Relaxed structures from a DFT study of gaseous InMe(NH2); name: amido(methyl)indium

They can include metastable forms and fragments. An ion may have rearranged or come apart. Learned potentials proposed many of the starting structures.

The neutral form of InMe(NH2) (1 C, 5 H, 1 In and 1 N atoms, doublet), relaxed in ωB97X-D3(BJ):
8
pbc="F F F"
In -0.068 -0.094 1.165
C -0.83 1.289 -0.344
H -1.86 1.565 -0.124
H -0.211 2.188 -0.348
H -0.775 0.8 -1.319
N 0.953 -1.698 0.44
H 1.466 -2.334 1.03
H 1.324 -1.715 -0.5

The cation of InMe(NH2) (1 C, 5 H, 1 In and 1 N atoms, charge +1, singlet), relaxed in ωB97X-D3(BJ):
8
pbc="F F F"
In 0.123 -0.281 -0.011
C -0.663 1.633 0.072
H -1.223 1.819 -0.844
H 0.155 2.346 0.172
H -1.325 1.695 0.937
N 0.752 -2.103 -0.137
H 0.779 -2.714 0.666
H 1.401 -2.394 -0.855
